Relaxed structures from a DFT study of the 180° domain wall on (11-20) in wurtzite LiI

They can include metastable forms and reference structures, such as a clean host or a free molecule. Learned potentials proposed many of the starting structures, and made any amorphous part.

The unit cell (LiI), relaxed in r2SCAN+rVV10:
{"group": "P6_3mc", "cell": {"a": 4.638, "c": 7.105}, "sites": [["I", "2b", "1/3", "2/3", 0.4451], ["Li", "2b", "1/3", "2/3", 0.0549]]}

The unit cell (LiI), relaxed in LDA:
{"group": "P6_3mc", "cell": {"a": 4.532, "c": 6.899}, "sites": [["I", "2b", "1/3", "2/3", 0.4463], ["Li", "2b", "1/3", "2/3", 0.0537]]}

The unit cell (LiI), relaxed in HSE06:
{"group": "P6_3mc", "cell": {"a": 4.678, "c": 7.154}, "sites": [["I", "2b", "1/3", "2/3", 0.4448], ["Li", "2b", "1/3", "2/3", 0.0552]]}

The unit cell (LiI), relaxed in r2SCAN:
{"group": "P6_3mc", "cell": {"a": 4.681, "c": 7.179}, "sites": [["I", "2b", "1/3", "2/3", 0.4446], ["Li", "2b", "1/3", "2/3", 0.0554]]}

The unit cell (LiI), relaxed in PBEsol:
{"group": "P6_3mc", "cell": {"a": 4.63, "c": 7.024}, "sites": [["I", "2b", "1/3", "2/3", 0.4465], ["Li", "2b", "1/3", "2/3", 0.0535]]}
